Relaxed point defects in MnTi2N3 (I4/mmm)

Each is one defect in a periodic cell, named by the atoms that it adds and removes. Nearby atoms may have rearranged, and its site needn't be the most stable one. Unless it was free, the lattice is the bulk crystal's, which may come from another functional.

One N vacancy (Mn24N71Ti48), relaxed in r2SCAN:
143
Lattice="1.5024 7.4555 19.1418 -7.4744 -13.4274 -19.1418 -6.0097 -29.8219 -38.2837" pbc="T T T"
Ti -11.986 -38.779 -51.037
N -11.986 -38.775 -48.91
Ti -10.494 -37.283 -48.937
Ti -10.49 -34.301 -44.675
N -10.486 -34.303 -42.531
Ti -8.996 -32.808 -42.516
Mn -10.493 -34.296 -40.367
N -8.996 -32.808 -40.43
Mn -10.481 -31.31 -40.369
Mn -7.498 -31.32 -40.367
N -10.496 -34.288 -38.284
N -10.492 -31.244 -38.284
Mn -8.962 -29.857 -38.284
Mn -10.481 -31.31 -36.199
N -9.015 -29.803 -36.185
Mn -7.507 -28.337 -36.198
Ti -6.006 -26.839 -34.051
N -10.485 -31.317 -34.038
Ti -8.994 -29.824 -34.034
N -7.501 -28.333 -34.038
Ti -8.99 -26.849 -34.036
N -8.99 -29.827 -31.916
Ti -7.495 -28.334 -31.896
N -8.986 -26.845 -31.913
N -6.005 -26.84 -31.912
Ti -7.493 -25.352 -31.902
N -8.981 -23.865 -31.912
N -7.498 -28.334 -29.767
Ti -8.986 -26.846 -29.793
Ti -6.005 -26.84 -29.793
N -7.493 -25.352 -29.77
Ti -8.982 -23.865 -29.793
Ti -6.001 -23.859 -29.793
N -7.489 -22.371 -29.767
N -8.986 -26.845 -27.66
N -8.982 -23.864 -27.658
N -6 -23.86 -27.66
Ti -7.493 -25.352 -27.631
Ti -7.489 -22.372 -27.63
Ti -4.507 -22.366 -27.631
N -7.493 -25.352 -25.512
Ti -8.981 -23.868 -25.53
Ti -5.999 -23.86 -25.534
N -7.488 -22.371 -25.51
N -4.507 -22.366 -25.512
Ti -5.992 -20.879 -25.53
N -7.483 -19.389 -25.512
N -8.982 -23.861 -23.388
N -6.003 -23.857 -23.389
Ti -7.492 -22.369 -23.392
Ti -4.507 -22.366 -23.375
N -5.998 -20.877 -23.388
Ti -7.488 -19.394 -23.389
Ti -4.504 -19.384 -23.374
N -5.991 -17.897 -23.382
N -4.507 -22.366 -21.288
N -4.505 -19.383 -21.294
N -7.477 -16.411 -21.294
N -7.513 -22.347 -21.24
Mn -6.004 -20.882 -21.227
N -7.512 -19.417 -21.234
Mn -5.991 -17.897 -21.235
N -4.47 -16.377 -21.234
N -6.07 -20.87 -19.142
Mn -7.492 -19.4 -19.142
Mn -4.54 -19.346 -19.142
N -5.991 -17.897 -19.142
Mn -7.442 -16.447 -19.142
Mn -4.49 -16.394 -19.142
N -5.911 -14.924 -19.142
Mn -5.977 -14.912 -17.057
N -7.512 -19.417 -17.05
N -4.505 -19.383 -16.99
Mn -5.991 -17.897 -17.049
N -7.477 -16.411 -16.99
N -4.47 -16.377 -17.05
Mn -3.005 -14.911 -17.028
N -4.469 -13.447 -17.043
N -5.991 -17.897 -14.902
Ti -7.478 -16.41 -14.91
Ti -4.494 -16.4 -14.894
N -5.983 -14.916 -14.896
N -3.005 -14.911 -14.872
Ti -4.49 -13.425 -14.892
N -5.979 -11.937 -14.894
N -2.999 -11.932 -14.896
N -4.498 -16.404 -12.772
Ti -5.989 -14.915 -12.754
Ti -3.005 -14.911 -12.755
N -4.494 -13.422 -12.774
Ti -3.001 -11.926 -12.753
N -4.488 -10.441 -12.772
Ti -5.983 -11.934 -12.75
Ti -4.493 -13.422 -10.654
Ti -4.488 -10.441 -10.653
N -3.005 -14.911 -10.626
N -5.981 -11.934 -10.624
N -3 -11.929 -10.626
N -2.995 -8.949 -10.624
N -4.493 -13.423 -8.517
Ti -5.981 -11.935 -8.491
Ti -3 -11.929 -8.49
N -4.488 -10.441 -8.513
Ti -5.977 -8.954 -8.49
Ti -2.996 -8.948 -8.491
N -4.484 -7.46 -8.517
N -1.502 -7.455 -8.516
N -3 -11.929 -6.371
Ti -4.488 -10.441 -6.382
N -5.976 -8.954 -6.371
N -2.996 -8.949 -6.37
Ti -4.487 -7.46 -6.388
Ti -1.502 -7.455 -6.387
N -2.992 -5.967 -6.368
N -1.502 -7.455 -4.27
Ti -5.976 -8.954 -4.232
Ti -2.991 -8.944 -4.247
N -4.481 -7.461 -4.246
Ti -2.988 -5.97 -4.25
N -1.497 -4.477 -4.246
Mn -4.475 -7.457 -2.085
Mn -1.502 -7.455 -2.113
N -2.966 -5.991 -2.098
Mn -1.501 -4.484 -2.085
Mn -3.02 -5.937 0
N -1.489 -4.55 0
Mn -2.986 -2.986 0
N -1.486 -1.506 0
Mn 0 0 0
Mn -4.484 -4.474 2.083
Mn -1.501 -4.484 2.085
N -2.986 -2.986 2.147
Mn -1.488 -1.498 2.083
N 0 0 2.146
Ti -2.986 -2.986 4.233
N -1.495 -1.491 4.247
Ti 0 0 4.233
Ti -1.491 -1.493 6.392
N 0 0 6.37
Ti 0 0 8.489
N 0.005 2.982 10.626
Ti -1.488 1.489 10.654
Ti 0.004 2.985 12.753
